Relaxed point defects in SrHfGeO5 (C2/c)

Each is one defect in a periodic cell, named by the atoms that it adds and removes. Nearby atoms may have rearranged, and its site needn't be the most stable one. Unless it was free, the lattice is the bulk crystal's, which may come from another functional.

Ti in place of one Hf atom (Ge10Hf9O50Sr10Ti, charge +2), loosely relaxed in r2SCAN:
80
Lattice="6.4934 4.6574 -6.8767 7.4484 4.6574 6.9051 10.4563 -4.6574 0.0213" pbc="T T T"
O 15.978 0.571 -5.362
Ge 12.736 1.673 -5.158
Sr 9.252 3.007 -5.077
O 4.655 2.707 -4.209
O 11.633 2.691 -4.189
O 13.53 0.574 -4.011
O 10.096 5.776 -3.698
Hf 15.404 -0.062 -3.354
Hf 12.182 4.565 -3.444
O 6.919 4.074 -2.877
O 14.012 4.058 -2.877
O 10.372 -0.636 -2.79
O 8.844 1.929 -2.69
O 15.814 1.904 -2.724
O 12.409 6.538 -2.658
Ge 10.73 7.005 -2.392
Ge 7.724 2.934 -1.752
O 11.175 4.025 -1.795
Ge 11.263 -1.706 -1.699
O 7.714 -0.756 -1.713
O 14.723 -0.693 -1.681
Sr 4.25 1.549 -1.745
Sr 11.198 1.571 -1.724
Ge 14.76 2.93 -1.713
O 18.203 3.93 -1.681
Sr 14.679 6.285 -1.606
Sr 17.964 1.522 -1.427
O 10.017 6.526 -0.856
O 6.598 1.91 -0.834
O 13.591 1.958 -0.8
O 10.269 -2.753 -0.654
O 17.057 6.594 -0.713
O 5.028 -0.607 -0.601
O 12.066 -0.567 -0.595
O 8.517 3.982 -0.555
O 15.55 4.025 -0.579
Ti 0.275 0.033 -0.011
Hf 6.943 -0.027 -0.036
Hf 13.941 0.049 0.04
Hf 10.47 4.616 -0.014
Hf 17.462 4.657 0.038
O 22.732 4.586 0.384
O 15.923 0.66 0.534
O 8.819 0.638 0.646
O 12.37 5.305 0.587
O 19.39 5.26 0.585
O 7.34 -1.935 0.8
O 14.307 -1.92 0.765
O 1.965 0.552 0.817
O 10.818 2.706 0.773
O 14.346 7.453 0.779
O 17.821 2.73 0.86
Sr 6.311 3.071 1.574
Sr 20.244 3.071 1.648
Sr 9.681 -1.54 1.673
O 6.055 0.653 1.652
Ge 9.68 1.735 1.744
O 9.672 5.315 1.695
Ge 13.222 6.399 1.705
Ge 13.174 -2.801 1.783
O 13.24 0.678 1.77
Ge 16.678 1.712 1.768
Sr 13.187 3.093 1.772
O 16.708 5.296 1.767
O 11.963 -1.845 2.61
O 8.573 2.736 2.715
O 15.541 2.693 2.702
O 14.035 5.287 2.829
O 10.501 0.638 2.866
O 17.467 0.58 2.886
Hf 8.946 4.693 3.411
Hf 12.37 0.041 3.48
Hf 15.922 4.613 3.478
O 14.345 -0.669 4.022
O 10.797 4.016 4.091
O 19.802 1.942 4.229
O 12.807 1.933 4.262
Ge 11.675 2.933 5.197
Sr 15.266 1.471 5.253
O 8.097 4.1 5.256

Ti in place of one Hf atom (Ge10Hf9O50Sr10Ti, charge +4), loosely relaxed in r2SCAN:
80
Lattice="6.4934 4.6574 -6.8767 7.4484 4.6574 6.9051 10.4563 -4.6574 0.0213" pbc="T T T"
Ti 6.878 4.576 -6.357
O 16.17 0.602 -5.25
Ge 12.736 1.667 -5.158
Sr 9.415 2.923 -5.017
O 4.612 2.705 -4.264
O 13.573 0.545 -4.078
O 11.691 2.677 -4.126
O 10.132 5.818 -3.615
Hf 15.407 -0.079 -3.356
Hf 12.207 4.585 -3.415
O 10.403 -0.596 -2.913
O 6.9 4.038 -2.858
O 14.049 4.047 -2.886
O 8.829 1.91 -2.69
O 15.783 1.872 -2.649
O 12.449 6.571 -2.606
Ge 10.767 7.051 -2.34
Ge 11.334 -1.624 -1.862
O 11.187 4.011 -1.797
O 7.771 -0.738 -1.672
O 14.659 -0.724 -1.698
Sr 4.26 1.523 -1.733
Sr 11.141 1.58 -1.664
Ge 7.721 2.92 -1.739
Ge 14.722 2.907 -1.669
O 18.154 3.935 -1.678
Sr 14.74 6.245 -1.66
Sr 17.991 1.517 -1.472
O 6.6 1.903 -0.809
O 13.537 1.934 -0.782
O 10.06 6.557 -0.804
O 10.303 -2.756 -0.714
O 5.056 -0.651 -0.609
O 11.991 -0.629 -0.586
O 8.535 3.982 -0.563
O 17.015 6.581 -0.648
O 15.486 4.026 -0.545
Hf 6.95 -0.022 -0.009
Hf 13.924 0.018 0.034
Hf 10.48 4.608 -0.047
Hf 17.417 4.618 0.049
O 12.414 5.254 0.549
O 15.851 0.643 0.564
O 19.348 5.276 0.587
O 8.798 0.622 0.701
O 7.34 -1.965 0.777
O 14.282 -1.945 0.767
O 10.799 2.707 0.798
O 17.773 2.701 0.855
O 14.313 7.409 0.857
O 2.071 0.467 0.995
Sr 6.292 3.06 1.551
O 6.014 0.637 1.665
O 13.154 0.626 1.748
Sr 13.215 3.038 1.681
Sr 20.157 3.075 1.675
O 9.766 5.327 1.696
Ge 9.663 1.736 1.764
Ge 16.632 1.695 1.775
O 16.613 5.262 1.757
Ge 13.157 6.299 1.76
Ge 13.215 -2.773 1.88
Sr 9.532 -1.531 1.934
O 11.922 -1.873 2.636
O 8.548 2.755 2.725
O 17.491 0.557 2.835
O 15.513 2.649 2.761
O 10.423 0.653 2.943
O 13.945 5.222 2.911
Hf 8.952 4.708 3.297
Hf 12.301 0.03 3.469
Hf 15.871 4.608 3.483
O 14.306 -0.649 4.042
O 19.815 1.955 4.141
O 12.691 1.965 4.207
O 10.585 4.01 4.289
Sr 14.933 1.564 5.201
Ge 11.608 2.919 5.244
O 8.015 4.407 5.386
O 17.295 0.563 5.657

Ti in place of one Hf atom (Ge10Hf9O50Sr10Ti, charge -2, atomic moments summing to 1.5 μB), loosely relaxed in r2SCAN:
80
Lattice="6.4934 4.6574 -6.8767 7.4484 4.6574 6.9051 10.4563 -4.6574 0.0213" pbc="T T T"
O 16.267 0.622 -5.161
Sr 9.16 3.114 -5.188
Ge 12.707 1.708 -5.147
O 4.62 2.701 -4.194
O 11.585 2.714 -4.188
O 13.539 0.601 -4.026
O 10.042 5.269 -4.029
Hf 15.472 0.001 -3.462
Hf 8.478 0.001 -3.43
Hf 11.941 4.661 -3.417
O 10.401 -0.597 -2.83
O 6.929 4.057 -2.845
O 13.857 4.085 -2.797
O 15.818 1.957 -2.686
O 8.844 1.935 -2.647
O 12.305 6.595 -2.643
Ge 11.206 -1.713 -1.685
O 7.72 -0.679 -1.711
O 14.725 -0.659 -1.711
Sr 4.223 1.591 -1.701
Sr 11.212 1.583 -1.709
Sr 18.189 1.584 -1.714
Ge 7.72 2.949 -1.699
Ge 14.705 2.964 -1.711
O 11.168 3.984 -1.702
O 18.178 3.989 -1.697
Ge 21.666 2.957 -1.639
Sr 14.633 6.288 -1.604
O 6.595 1.937 -0.751
O 13.583 1.949 -0.753
O 10.079 -2.68 -0.733
O 10.069 6.58 -0.745
O 17.057 6.599 -0.74
O 5.056 -0.595 -0.581
O 12.043 -0.58 -0.581
O 8.512 4.061 -0.553
O 15.51 4.064 -0.561
O 22.433 4.039 -0.489
Hf 6.976 -0.006 0.016
Hf 13.965 0.008 0.007
Hf 10.439 4.65 0.039
Hf 17.428 4.663 0.031
O 1.978 0.621 0.528
O 8.893 0.594 0.608
O 15.891 0.597 0.6
O 12.361 5.237 0.626
O 19.349 5.25 0.627
O 7.347 -1.943 0.785
O 14.337 -1.92 0.795
O 10.822 2.708 0.798
O 17.809 2.72 0.795
O 14.322 7.341 0.779
Sr 9.772 -1.632 1.647
O 6.224 0.669 1.742
O 13.234 0.675 1.747
Ge 2.739 1.7 1.684
Ge 16.683 1.709 1.745
Ge 13.196 6.371 1.732
Ge 9.7 1.694 1.757
Sr 6.218 3.072 1.756
Sr 13.191 3.076 1.755
Sr 20.173 3.067 1.758
O 9.681 5.316 1.758
O 16.685 5.338 1.757
O 12.1 -1.938 2.688
O 8.587 2.701 2.735
O 15.56 2.723 2.693
O 10.546 0.572 2.844
O 17.475 0.6 2.891
O 14.004 5.255 2.875
Hf 12.463 -0.004 3.463
Hf 8.933 4.656 3.509
O 14.361 -0.612 4.077
O 10.867 4.057 4.071
O 12.82 1.942 4.233
O 19.781 1.957 4.24
Sr 15.246 1.544 5.23
Ge 11.698 2.949 5.192
O 8.141 4.035 5.209
Ti 7.45 4.656 6.904

Ti in place of one Hf atom (Ge10Hf9O50Sr10Ti, charge -1, atomic moments summing to 0.9 μB), loosely relaxed in r2SCAN:
80
Lattice="6.4934 4.6574 -6.8767 7.4484 4.6574 6.9051 10.4563 -4.6574 0.0213" pbc="T T T"
O 16.264 0.628 -5.155
Sr 9.16 3.109 -5.185
Ge 12.71 1.707 -5.14
O 4.626 2.697 -4.192
O 11.594 2.711 -4.19
O 13.538 0.601 -4.023
O 10.037 5.273 -4.021
Hf 15.47 -0.002 -3.453
Hf 8.479 0.001 -3.428
Hf 11.941 4.662 -3.418
O 10.406 -0.592 -2.832
O 6.931 4.048 -2.85
O 13.859 4.078 -2.799
O 15.814 1.958 -2.678
O 8.838 1.937 -2.64
O 12.301 6.597 -2.643
Ge 11.211 -1.703 -1.689
O 7.73 -0.677 -1.704
O 14.731 -0.657 -1.699
Sr 4.223 1.597 -1.692
Sr 11.215 1.59 -1.708
Sr 18.188 1.588 -1.711
Ge 7.717 2.947 -1.702
Ge 14.707 2.966 -1.715
O 11.177 3.984 -1.699
O 18.195 3.991 -1.685
Ge 21.661 2.953 -1.641
Sr 14.626 6.283 -1.596
O 6.601 1.936 -0.758
O 13.595 1.956 -0.758
O 10.067 6.573 -0.755
O 10.091 -2.672 -0.741
O 17.064 6.603 -0.747
O 5.058 -0.605 -0.583
O 12.05 -0.58 -0.583
O 8.512 4.047 -0.561
O 15.519 4.05 -0.566
O 22.426 4.025 -0.487
Ti 0.003 0 0.001
Hf 6.976 -0.007 0.019
Hf 13.969 0.013 0.013
Hf 10.436 4.648 0.039
Hf 17.431 4.667 0.033
O 1.981 0.635 0.54
O 8.886 0.611 0.619
O 15.891 0.614 0.612
O 12.355 5.24 0.633
O 19.351 5.264 0.633
O 7.342 -1.944 0.798
O 14.339 -1.913 0.806
O 10.811 2.704 0.808
O 17.803 2.725 0.808
O 14.312 7.334 0.792
Sr 9.784 -1.622 1.643
O 6.21 0.67 1.735
O 13.225 0.677 1.748
Ge 2.746 1.709 1.693
Sr 20.177 3.059 1.747
Ge 13.192 6.363 1.739
Ge 9.7 1.695 1.767
Ge 16.689 1.713 1.752
Sr 6.222 3.072 1.757
Sr 13.193 3.07 1.755
O 9.675 5.316 1.75
O 16.678 5.338 1.755
O 12.106 -1.936 2.695
O 8.593 2.701 2.731
O 15.568 2.723 2.69
O 10.546 0.582 2.853
O 17.476 0.611 2.898
O 14.002 5.253 2.879
Hf 12.465 0 3.469
Hf 8.936 4.663 3.504
O 14.367 -0.611 4.076
O 10.866 4.06 4.076
O 12.812 1.95 4.241
O 19.779 1.963 4.243
Sr 15.243 1.551 5.239
Ge 11.696 2.953 5.191
O 8.141 4.033 5.206

Ti in place of one Hf atom (Ge10Hf9O50Sr10Ti, charge +1, atomic moments summing to 0.8 μB), loosely relaxed in r2SCAN:
80
Lattice="6.4934 4.6574 -6.8767 7.4484 4.6574 6.9051 10.4563 -4.6574 0.0213" pbc="T T T"
O 16.337 0.595 -5.205
Ge 12.733 1.729 -5.185
Sr 9.174 3.073 -5.128
O 13.697 0.627 -4.166
O 4.652 2.736 -4.225
O 11.63 2.689 -4.181
O 10.039 5.238 -4.049
Hf 8.482 0.002 -3.427
Hf 15.472 -0.023 -3.351
Hf 11.97 4.64 -3.422
O 10.393 -0.63 -2.804
O 6.936 4.07 -2.842
O 13.877 4.057 -2.808
O 15.821 1.937 -2.669
O 8.844 1.951 -2.65
O 12.328 6.604 -2.637
Sr 4.305 1.57 -1.801
Ge 11.206 -1.748 -1.685
O 7.709 -0.651 -1.714
O 14.689 -0.677 -1.7
Ge 14.697 2.937 -1.706
Ge 7.744 2.968 -1.695
Ge 21.68 2.964 -1.67
O 11.184 3.985 -1.705
O 18.193 3.998 -1.665
Sr 14.691 6.232 -1.668
Sr 11.162 1.575 -1.636
Sr 18.182 1.607 -1.64
O 10.098 -2.805 -0.761
O 13.579 1.908 -0.773
O 6.611 1.97 -0.757
O 10.118 6.637 -0.713
O 17.058 6.605 -0.726
O 5.041 -0.584 -0.573
O 15.51 4.026 -0.56
O 8.541 4.071 -0.558
O 11.991 -0.644 -0.53
O 22.55 4.076 -0.548
Hf 6.972 0.023 0.014
Hf 13.918 -0.017 0.045
Hf 10.472 4.666 0.02
Hf 17.423 4.66 0.048
O 8.9 0.636 0.604
O 15.845 0.585 0.639
O 12.387 5.266 0.601
O 19.353 5.266 0.628
O 14.274 7.409 0.713
O 14.246 -2.002 0.761
O 7.364 -1.924 0.753
O 1.657 0.619 0.767
O 10.82 2.735 0.818
O 17.786 2.706 0.818
Sr 9.771 -1.557 1.654
O 6.226 0.671 1.743
Sr 6.201 3.063 1.743
Sr 13.212 3.082 1.738
Ge 13.203 6.388 1.707
O 13.193 0.663 1.756
Ge 2.695 1.709 1.768
Ge 9.704 1.718 1.763
Ge 16.67 1.692 1.763
Sr 20.156 3.093 1.775
O 9.715 5.345 1.753
O 16.684 5.34 1.766
O 8.586 2.721 2.726
O 15.564 2.713 2.711
O 12.071 -1.931 2.751
O 10.521 0.601 2.872
O 17.493 0.595 2.899
O 14.022 5.303 2.853
Hf 8.969 4.672 3.434
Hf 12.435 0.023 3.498
O 14.375 -0.583 4.093
O 10.852 4.047 4.078
O 12.8 1.963 4.246
O 19.794 1.935 4.267
Sr 15.184 1.606 5.185
Ge 11.685 2.957 5.209
O 8.226 4.047 5.257
Ti 7.409 4.594 6.755

Ti in place of one Hf atom (Ge10Hf9O50Sr10Ti, charge +3, atomic moments summing to 0.8 μB), loosely relaxed in r2SCAN:
80
Lattice="6.4934 4.6574 -6.8767 7.4484 4.6574 6.9051 10.4563 -4.6574 0.0213" pbc="T T T"
O 15.984 0.536 -5.396
Ge 12.734 1.673 -5.174
Sr 9.285 3.004 -5.062
O 4.637 2.738 -4.237
O 11.646 2.681 -4.185
O 13.561 0.576 -4.044
O 10.078 5.774 -3.685
Hf 12.207 4.557 -3.445
Hf 15.363 -0.089 -3.275
O 14.042 4.04 -2.904
O 6.889 4.063 -2.872
O 10.352 -0.662 -2.768
O 8.848 1.934 -2.691
O 15.806 1.883 -2.714
O 12.411 6.541 -2.676
Ge 10.733 7.002 -2.406
Ge 7.722 2.931 -1.753
O 11.203 4.017 -1.8
Ge 11.262 -1.717 -1.682
O 7.683 -0.745 -1.737
Sr 4.243 1.522 -1.715
Sr 11.188 1.569 -1.703
Ge 14.754 2.92 -1.705
O 18.183 3.925 -1.686
O 14.687 -0.725 -1.643
Sr 14.691 6.268 -1.629
Sr 17.976 1.524 -1.434
O 10.03 6.536 -0.861
O 6.6 1.907 -0.831
O 13.585 1.945 -0.803
O 17.047 6.592 -0.719
O 10.283 -2.807 -0.627
O 5.025 -0.625 -0.593
O 12.049 -0.585 -0.57
O 8.53 3.99 -0.577
O 15.538 4.025 -0.582
Ti 0.431 0.055 -0.058
Hf 6.94 -0.032 -0.036
Hf 10.48 4.629 -0.041
Hf 17.451 4.655 0.029
Hf 13.918 0.059 0.083
O 22.764 4.625 0.472
O 15.901 0.649 0.558
O 19.379 5.249 0.589
O 12.387 5.32 0.569
O 8.817 0.633 0.65
O 7.355 -1.956 0.779
O 14.318 -1.898 0.795
O 2.047 0.555 0.785
O 10.815 2.717 0.764
O 14.297 7.523 0.77
O 17.801 2.727 0.856
O 6.041 0.64 1.645
Sr 6.314 3.063 1.575
Ge 9.68 1.745 1.731
Sr 20.172 3.07 1.704
O 9.694 5.326 1.682
Ge 13.21 6.412 1.701
Ge 13.191 -2.781 1.803
Sr 9.625 -1.494 1.771
O 13.204 0.704 1.782
Ge 16.669 1.708 1.772
Sr 13.166 3.115 1.784
O 16.708 5.303 1.762
O 11.937 -1.855 2.594
O 8.576 2.744 2.705
O 15.534 2.694 2.709
O 14.037 5.32 2.822
O 10.485 0.649 2.873
O 17.479 0.593 2.897
Hf 8.974 4.689 3.371
Hf 12.349 0.036 3.486
Hf 15.92 4.631 3.47
O 14.332 -0.677 3.999
O 10.825 4.014 4.065
O 19.797 1.931 4.245
O 12.805 1.921 4.266
Sr 15.241 1.505 5.107
Ge 11.671 2.926 5.194
O 8.196 4.082 5.255

Ti in place of one Hf atom (Ge24Hf23O120Sr24Ti), relaxed in r2SCAN:
192
Lattice="0.9551 0 13.7818 9.9788 -9.3149 -6.8696 9.9788 9.3149 -6.8696" pbc="T T T"
O 19.244 0.589 -12.106
O 16.56 0.61 -10.918
Hf 18.472 -0.005 -10.328
O 15.335 -2.716 -9.532
O 14.213 -5.33 -8.584
Ge 14.214 -1.71 -8.586
O 17.723 -0.66 -8.604
Sr 14.215 1.584 -8.581
O 14.22 3.983 -8.582
O 16.6 1.935 -7.654
O 13.098 -2.721 -7.638
O 15.037 -0.609 -7.461
O 11.539 4.059 -7.453
O 11.528 -5.276 -7.438
Hf 13.457 -4.668 -6.861
Hf 9.979 -0.001 -6.87
Hf 16.959 -0.003 -6.872
Hf 13.465 4.656 -6.862
O 15.38 -4.061 -6.265
O 11.902 0.602 -6.27
O 18.88 0.599 -6.266
O 10.342 -1.945 -6.093
O 17.316 -1.948 -6.097
O 13.831 2.713 -6.089
O 10.329 7.419 -6.134
Sr 9.264 -6.281 -5.221
Sr 9.232 3.081 -5.152
Ge 9.232 6.393 -5.176
O 12.715 -3.988 -5.14
Ge 9.228 -2.963 -5.15
Ge 16.2 -2.956 -5.142
Sr 12.717 -1.586 -5.137
O 9.225 0.675 -5.15
O 16.212 0.664 -5.145
Ge 12.716 1.704 -5.139
Sr 16.204 3.069 -5.144
O 12.714 5.336 -5.146
O 11.589 -6.609 -4.196
O 8.114 -1.948 -4.202
O 15.094 -1.938 -4.19
O 11.599 2.717 -4.195
O 8.107 7.373 -4.209
O 10.036 -4.073 -4.026
O 6.551 0.605 -4.022
O 13.537 0.608 -4.009
O 10.053 5.291 -4.045
Hf 4.989 -4.658 -3.435
Hf 11.957 -4.665 -3.423
Hf 8.476 -0.002 -3.428
Hf 15.465 0.005 -3.412
Hf 4.989 4.657 -3.435
Hf 11.964 4.665 -3.426
O 6.909 -5.259 -2.846
O 13.881 -5.264 -2.823
O 10.397 -0.605 -2.832
O 17.383 -0.592 -2.791
O 6.912 4.05 -2.841
O 13.883 4.054 -2.827
O 10.408 8.712 -2.847
O 8.848 -7.372 -2.703
O 5.351 -2.712 -2.661
O 8.839 1.943 -2.654
O 12.322 -2.718 -2.648
O 15.822 1.946 -2.642
O 12.328 6.603 -2.644
Sr 11.207 -7.73 -1.703
Ge 7.734 -6.369 -1.737
O 11.216 -5.335 -1.697
Sr 7.723 -3.076 -1.707
Sr 14.704 -3.068 -1.703
Ge 4.235 -1.709 -1.707
Ge 11.208 -1.707 -1.699
Ge 18.215 -1.686 -1.662
O 7.721 -0.673 -1.706
O 14.696 -0.668 -1.698
Sr 4.24 1.58 -1.716
Sr 11.209 1.59 -1.702
Sr 18.218 1.573 -1.665
Ge 7.722 2.952 -1.705
Ge 14.7 2.952 -1.698
O 11.203 3.996 -1.705
Sr 7.731 6.244 -1.723
Ge 11.209 7.613 -1.702
O 3.115 -2.716 -0.765
O 10.093 -2.718 -0.752
O 6.605 1.943 -0.756
O 13.58 1.944 -0.751
O 10.089 6.605 -0.758
O 17.083 -2.693 -0.724
O 8.546 -5.277 -0.594
O 5.048 -0.606 -0.579
O 12.02 -0.604 -0.569
O 8.533 4.057 -0.576
O 15.503 4.054 -0.559
O 19.055 -0.596 -0.533
Hf 10.46 -4.662 0.021
Hf 6.971 -0.002 0.017
Hf 13.942 0.001 0.025
Hf 10.453 4.661 0.021
O 5.409 -4.055 0.602
O 12.38 -4.058 0.618
O 1.859 0.594 0.575
O 8.892 0.603 0.611
O 15.864 0.605 0.621
O 12.366 5.276 0.636
O 10.823 -6.606 0.8
O 7.332 -1.945 0.793
O 14.307 -1.944 0.798
O 3.829 2.693 0.767
O 10.82 2.717 0.793
O 17.798 2.715 0.806
Ge 9.703 -7.614 1.743
O 9.709 -3.996 1.746
Ge 6.212 -2.953 1.74
Ge 13.19 -2.953 1.746
Sr 2.694 -1.574 1.706
Sr 9.703 -1.591 1.744
O 6.217 0.667 1.74
O 13.191 0.672 1.748
Ge 2.698 1.684 1.703
Ge 9.704 1.706 1.741
Ge 16.678 1.708 1.749
Sr 6.208 3.067 1.745
Sr 13.189 3.075 1.749
O 9.697 5.334 1.739
Sr 9.706 7.729 1.744
Sr 13.182 -6.245 1.765
Sr 16.671 -1.581 1.761
Ge 13.178 6.368 1.778
O 8.585 -6.604 2.686
O 5.09 -1.946 2.683
O 12.074 -1.945 2.695
O 8.59 2.718 2.69
O 15.561 2.711 2.703
O 12.065 7.371 2.745
O 3.529 0.592 2.834
O 10.505 -8.713 2.888
O 7.029 -4.055 2.869
O 14.001 -4.051 2.883
O 10.515 0.604 2.874
O 7.031 5.263 2.865
O 14.002 5.259 2.889
Hf 8.949 -4.665 3.467
Hf 5.448 -0.006 3.454
Hf 12.436 0.001 3.47
Hf 8.956 4.664 3.465
O 10.86 -5.291 4.086
O 7.376 -0.608 4.051
O 14.361 -0.606 4.063
O 10.877 4.072 4.067
O 9.314 -2.718 4.236
O 5.818 1.938 4.232
O 12.799 1.947 4.244
O 9.324 6.609 4.238
O 12.804 -7.373 4.25
Ge 11.679 -6.394 5.218
O 8.197 -5.336 5.187
Sr 4.709 -3.07 5.186
Sr 11.68 -3.082 5.194
Ge 8.196 -1.705 5.181
O 4.7 -0.664 5.187
O 11.688 -0.676 5.192
Sr 8.195 1.585 5.179
Ge 4.713 2.955 5.184
Ge 11.685 2.962 5.191
O 8.198 3.987 5.182
Sr 11.651 6.28 5.258
O 7.081 -2.714 6.132
O 3.596 1.947 6.139
O 10.57 1.944 6.135
O 10.581 -7.418 6.174
O 2.033 -0.6 6.307
O 9.011 -0.603 6.311
O 5.533 4.06 6.307
Hf 7.447 -4.657 6.904
Hf 3.953 0.002 6.914
Hf 7.455 4.667 6.903
Ti 10.932 9.312 6.912
O 9.373 -4.06 7.494
O 5.875 0.609 7.503
O 9.384 5.275 7.481
O 4.313 -1.936 7.695
O 7.814 2.72 7.681
O 6.692 -3.984 8.624
Sr 6.698 -1.585 8.623
O 3.189 0.66 8.645
Ge 6.698 1.709 8.628
O 6.699 5.33 8.627
O 5.577 2.715 9.575
Hf 2.441 0.004 10.37
O 4.352 -0.611 10.96
O 1.67 -0.59 12.148

Ti in place of one Hf atom (Ge10Hf9O50Sr10Ti, charge +3, atomic moments summing to 0.8 μB), loosely relaxed in HSE06:
80
Lattice="6.4934 4.6574 -6.8767 7.4484 4.6574 6.9051 10.4563 -4.6574 0.0213" pbc="T T T"
O 15.967 0.504 -5.417
Ge 12.731 1.672 -5.177
Sr 9.28 2.973 -5.08
O 4.646 2.739 -4.239
O 11.648 2.687 -4.194
O 13.568 0.579 -4.057
O 10.084 5.792 -3.684
Hf 12.203 4.559 -3.446
Hf 15.36 -0.088 -3.269
O 14.035 4.045 -2.893
O 6.875 4.064 -2.853
O 10.347 -0.661 -2.754
O 8.836 1.939 -2.703
O 15.798 1.883 -2.705
O 12.409 6.539 -2.669
Ge 10.733 7.005 -2.4
Ge 7.719 2.933 -1.755
O 11.211 4.024 -1.797
Ge 11.265 -1.713 -1.682
O 7.685 -0.737 -1.736
Sr 4.243 1.525 -1.707
Sr 11.18 1.575 -1.699
Ge 14.753 2.925 -1.703
O 18.182 3.921 -1.692
O 14.678 -0.726 -1.644
Sr 14.682 6.272 -1.614
Sr 17.981 1.52 -1.439
O 10.033 6.533 -0.864
O 6.609 1.909 -0.826
O 13.59 1.946 -0.806
O 17.053 6.586 -0.725
O 10.313 -2.818 -0.628
O 5.032 -0.624 -0.607
O 12.056 -0.576 -0.588
O 8.541 3.994 -0.6
O 15.539 4.031 -0.591
Ti 0.44 0.056 -0.06
Hf 6.942 -0.032 -0.039
Hf 10.479 4.632 -0.041
Hf 17.454 4.648 0.026
Hf 13.919 0.06 0.081
O 22.755 4.625 0.479
O 15.896 0.641 0.573
O 19.371 5.242 0.606
O 12.381 5.323 0.576
O 8.812 0.629 0.667
O 7.349 -1.953 0.785
O 14.306 -1.897 0.801
O 2.041 0.547 0.803
O 10.807 2.718 0.765
O 17.793 2.718 0.848
O 14.29 7.525 0.767
O 6.049 0.639 1.647
Sr 6.307 3.056 1.585
Ge 9.681 1.744 1.732
Sr 20.164 3.07 1.72
O 9.703 5.329 1.684
Ge 13.21 6.413 1.699
Ge 13.186 -2.782 1.804
Sr 9.624 -1.489 1.774
O 13.208 0.704 1.782
Ge 16.67 1.702 1.771
Sr 13.164 3.111 1.786
O 16.714 5.286 1.762
O 11.935 -1.851 2.583
O 8.583 2.748 2.701
O 15.544 2.686 2.715
O 14.05 5.315 2.795
O 10.492 0.646 2.856
O 17.486 0.591 2.889
Hf 8.981 4.693 3.368
Hf 12.351 0.036 3.481
Hf 15.92 4.631 3.471
O 14.327 -0.678 4.015
O 10.822 4.02 4.078
O 19.793 1.937 4.24
O 12.795 1.919 4.27
Sr 15.236 1.531 5.085
Ge 11.67 2.929 5.194
O 8.225 4.091 5.271

Ti in place of one Hf atom (Ge10Hf9O50Sr10Ti, charge +2), loosely relaxed in HSE06:
80
Lattice="6.4934 4.6574 -6.8767 7.4484 4.6574 6.9051 10.4563 -4.6574 0.0213" pbc="T T T"
O 15.988 0.571 -5.373
Ge 12.734 1.671 -5.159
Sr 9.24 2.985 -5.084
O 4.662 2.705 -4.211
O 11.636 2.692 -4.194
O 13.536 0.566 -4.031
O 10.094 5.799 -3.698
Hf 15.399 -0.065 -3.354
Hf 12.187 4.564 -3.442
O 6.906 4.07 -2.862
O 14.009 4.06 -2.864
O 10.363 -0.631 -2.77
O 8.836 1.93 -2.696
O 15.805 1.901 -2.72
O 12.403 6.535 -2.659
Ge 10.728 7.001 -2.395
Ge 7.723 2.934 -1.754
O 11.189 4.022 -1.792
Ge 11.27 -1.7 -1.7
O 7.715 -0.753 -1.712
O 14.723 -0.694 -1.682
Sr 4.249 1.556 -1.747
Sr 11.201 1.578 -1.728
Ge 14.76 2.93 -1.712
O 18.201 3.931 -1.683
Sr 14.672 6.295 -1.594
Sr 17.966 1.527 -1.435
O 10.019 6.514 -0.865
O 6.605 1.912 -0.831
O 13.601 1.957 -0.799
O 17.062 6.59 -0.718
O 10.297 -2.752 -0.647
O 5.035 -0.601 -0.622
O 12.078 -0.554 -0.619
O 8.526 3.987 -0.579
O 15.556 4.026 -0.594
Ti 0.284 0.037 -0.012
Hf 6.942 -0.027 -0.034
Hf 13.941 0.05 0.042
Hf 10.468 4.615 -0.018
Hf 17.461 4.652 0.034
O 22.76 4.608 0.387
O 15.917 0.65 0.554
O 12.364 5.305 0.597
O 19.38 5.255 0.601
O 8.81 0.637 0.663
O 7.332 -1.933 0.804
O 14.289 -1.916 0.772
O 1.955 0.542 0.844
O 10.806 2.707 0.773
O 14.338 7.453 0.781
O 17.812 2.723 0.854
Sr 6.307 3.06 1.582
Sr 20.251 3.063 1.63
Sr 9.677 -1.541 1.673
O 6.057 0.649 1.654
Ge 9.678 1.734 1.746
O 9.68 5.315 1.697
Ge 13.222 6.395 1.704
Ge 13.163 -2.799 1.788
O 13.232 0.683 1.768
Ge 16.679 1.706 1.769
Sr 13.185 3.086 1.772
O 16.708 5.29 1.765
O 11.956 -1.842 2.605
O 8.581 2.74 2.716
O 15.551 2.69 2.705
O 10.509 0.636 2.849
O 14.041 5.279 2.81
O 17.474 0.578 2.877
Hf 8.948 4.698 3.407
Hf 12.37 0.038 3.478
Hf 15.922 4.61 3.478
O 14.34 -0.676 4.039
O 10.788 4.024 4.108
O 19.797 1.944 4.229
O 12.792 1.933 4.261
Ge 11.67 2.937 5.196
Sr 15.267 1.484 5.254
O 8.11 4.109 5.276
